Relaxed crystal structures

Sn2VO5 (C2/m), relaxed in r2SCAN+U+rVV10:
{"group": "C2/m", "cell": {"a": 14.569, "b": 3.491, "c": 3.792, "beta": 96.94}, "sites": [["Sn", "4i", 0.3478, 0, 0.4339], ["V", "2a", 0, 0, 0], ["O", "2c", 0, 0, 0.5], ["O", "4i", 0.2165, 0, 0.6971], ["O", "4i", 0.4102, 0, 0.9572]]}

Sn2VO5 (P21/c), relaxed in r2SCAN+U+rVV10:
{"group": "P2_1/c", "cell": {"a": 15.801, "b": 4.647, "c": 5.59, "beta": 91.09}, "sites": [["V", "4e", 0.0755, -0.0047, 0.8248], ["Sn", "4e", 0.2371, 0.0016, 0.5369], ["Sn", "4e", 0.4102, 0.0089, 0.2237], ["O", "4e", 0.0312, 0.7929, 0.1482], ["O", "4e", 0.1194, 0.2066, 0.5674], ["O", "4e", 0.1869, 0.8261, 0.8389], ["O", "4e", 0.2885, 0.1835, 0.2436], ["O", "4e", 0.3594, 0.8244, 0.5296]]}

Sn2VO5 (P21/c), relaxed in r2SCAN+U+rVV10:
{"group": "P2_1/c", "cell": {"a": 28.877, "b": 4.894, "c": 5.601, "beta": 96.82}, "sites": [["V", "4e", 0.0394, 0.0006, 0.8531], ["V", "4e", 0.0894, 0.0007, 0.3088], ["Sn", "4e", 0.1742, 0.0021, 0.0182], ["Sn", "4e", 0.2657, 0.0004, 0.7507], ["Sn", "4e", 0.3573, -0.001, 0.4849], ["Sn", "4e", 0.4501, -0.0017, 0.2065], ["O", "4e", 0.0259, 0.8448, 0.1843], ["O", "4e", 0.0619, 0.307, 0.0831], ["O", "4e", 0.1068, 0.8365, 0.9841], ["O", "4e", 0.1494, 0.1705, 0.3137], ["O", "4e", 0.2001, 0.8217, 0.7283], ["O", "4e", 0.2394, 0.1794, 0.0382], ["O", "4e", 0.2925, 0.8164, 0.4666], ["O", "4e", 0.3307, 0.1835, 0.7698], ["O", "4e", 0.3847, 0.81, 0.2069], ["O", "4e", 0.4233, 0.1736, 0.5042]]}

Sn2VO5 (Cc), relaxed in r2SCAN+U+rVV10:
{"group": "Cc", "cell": {"a": 12.935, "b": 5.196, "c": 5.64, "beta": 99.95}, "sites": [["Sn", "4a", 0, 0.2557, 0], ["Sn", "4a", 0.3054, 0.2555, 0.0567], ["V", "4a", 0.1791, 0.2513, 0.437], ["O", "4a", 0.0357, 0.4184, 0.3318], ["O", "4a", 0.9477, 0.0745, 0.6684], ["O", "4a", 0.1525, 0.1064, 0.0789], ["O", "4a", 0.2441, 0.5532, 0.2536], ["O", "4a", 0.3387, 0.0978, 0.4205]]}

Sn2VO5 (P-1), relaxed in r2SCAN+U+rVV10:
{"group": "P-1", "cell": {"a": 7.553, "b": 7.508, "c": 15.642, "alpha": 78.05, "beta": 77.94, "gamma": 84.9}, "sites": [["Sn", "2i", 0.0929, 0.1069, 0.1073], ["Sn", "2i", 0.9004, 0.8884, 0.3568], ["Sn", "2i", 0.4856, 0.8146, 0.9721], ["V", "2i", 0.5094, 0.8105, 0.1688], ["Sn", "2i", 0.4815, 0.8154, 0.3712], ["V", "2i", 0.5159, 0.8088, 0.5653], ["Sn", "2i", 0.5151, 0.8137, 0.7641], ["Sn", "2i", 0.1845, 0.5058, 0.9312], ["V", "2i", 0.1812, 0.5334, 0.1308], ["Sn", "2i", 0.183, 0.5076, 0.3316], ["V", "2i", 0.184, 0.5303, 0.5273], ["Sn", "2i", 0.1849, 0.521, 0.7258], ["O", "2i", 0.3559, 0.0668, 0.9605], ["O", "2i", 0.3594, 0.0585, 0.1529], ["O", "2i", 0.353, 0.0689, 0.3615], ["O", "2i", 0.362, 0.057, 0.5606], ["O", "2i", 0.3741, 0.0596, 0.7565], ["O", "2i", 0.9553, 0.3514, 0.9723], ["O", "2i", 0.9672, 0.3565, 0.164], ["O", "2i", 0.9542, 0.355, 0.3714], ["O", "2i", 0.9715, 0.3513, 0.5696], ["O", "2i", 0.9629, 0.3577, 0.7664], ["O", "2i", 0.7139, 0.6371, 0.9611], ["O", "2i", 0.6954, 0.6169, 0.1707], ["O", "2i", 0.7147, 0.6433, 0.3676], ["O", "2i", 0.699, 0.6111, 0.5647], ["O", "2i", 0.7061, 0.6139, 0.7733], ["O", "2i", 0.3683, 0.7049, 0.8914], ["O", "2i", 0.3656, 0.707, 0.0963], ["O", "2i", 0.364, 0.7085, 0.2897], ["O", "2i", 0.366, 0.708, 0.4969], ["O", "2i", 0.3763, 0.7047, 0.6899]]}

Sn2VO5 (C2/c), relaxed in r2SCAN+U+rVV10:
{"group": "C2/c", "cell": {"a": 58.054, "b": 4.901, "c": 5.597, "beta": 91.7}, "sites": [["V", "8f", 0.2695, 0.2505, 0.8348], ["V", "8f", 0.2942, 0.2507, 0.2678], ["Sn", "8f", 0.336, 0.252, 0.9379], ["Sn", "8f", 0.3812, 0.2506, 0.6281], ["Sn", "8f", 0.4265, 0.2483, 0.3195], ["Sn", "8f", 0.4723, 0.251, 0.9995], ["O", "8f", 0.2628, 0.0948, 0.1723], ["O", "8f", 0.2805, 0.5567, 0.0546], ["O", "8f", 0.3027, 0.0865, 0.9349], ["O", "8f", 0.3238, 0.4205, 0.245], ["O", "8f", 0.3488, 0.0718, 0.6359], ["O", "8f", 0.3683, 0.4293, 0.9278], ["O", "8f", 0.3944, 0.0662, 0.3315], ["O", "8f", 0.4133, 0.4329, 0.6173], ["O", "8f", 0.4401, 0.0616, 0.0277], ["O", "8f", 0.459, 0.4199, 0.3119]]}

Sn2VO5 (Pc), relaxed in r2SCAN+U+rVV10:
{"group": "Pc", "cell": {"a": 28.908, "b": 4.884, "c": 5.6, "beta": 96.6}, "sites": [["V", "2a", 0.0394, 0.2506, 0.8531], ["V", "2a", 0.0893, 0.2506, 0.3075], ["V", "2a", 0.9605, 0.2499, 0.1484], ["V", "2a", 0.9103, 0.2502, 0.696], ["Sn", "2a", 0.1741, 0.2522, 0.0158], ["Sn", "2a", 0.2655, 0.2502, 0.7471], ["Sn", "2a", 0.3573, 0.2503, 0.4812], ["Sn", "2a", 0.449, 0.25, 0.2156], ["Sn", "2a", 0.5408, 0.2501, 0.9502], ["Sn", "2a", 0.6325, 0.249, 0.6836], ["Sn", "2a", 0.7252, 0.2468, 0.4034], ["Sn", "2a", 0.8249, 0.2512, 0.9986], ["O", "2a", 0.0258, 0.0947, 0.1843], ["O", "2a", 0.0618, 0.5573, 0.0826], ["O", "2a", 0.1067, 0.0865, 0.9829], ["O", "2a", 0.1493, 0.4203, 0.3118], ["O", "2a", 0.2, 0.0715, 0.7257], ["O", "2a", 0.2392, 0.4296, 0.0347], ["O", "2a", 0.2925, 0.0665, 0.4626], ["O", "2a", 0.3302, 0.4337, 0.7653], ["O", "2a", 0.3845, 0.0646, 0.1983], ["O", "2a", 0.4218, 0.4355, 0.4984], ["O", "2a", 0.4764, 0.0641, 0.9333], ["O", "2a", 0.5135, 0.436, 0.2326], ["O", "2a", 0.5681, 0.0633, 0.6683], ["O", "2a", 0.6055, 0.4364, 0.9667], ["O", "2a", 0.6601, 0.0582, 0.4067], ["O", "2a", 0.6983, 0.4252, 0.7006], ["O", "2a", 0.8476, 0.1006, 0.6792], ["O", "2a", 0.8942, 0.4105, 0.0225], ["O", "2a", 0.937, 0.9425, 0.9173], ["O", "2a", 0.9742, 0.4044, 0.8168]]}

SnO2 (I4/m), relaxed in r2SCAN+U+rVV10:
{"group": "I4/m", "cell": {"a": 10.614, "c": 3.185}, "sites": [["Sn", "8h", 0.3497, 0.1664, 0], ["O", "8h", 0.1562, 0.2086, 0], ["O", "8h", 0.5415, 0.1597, 0]]}
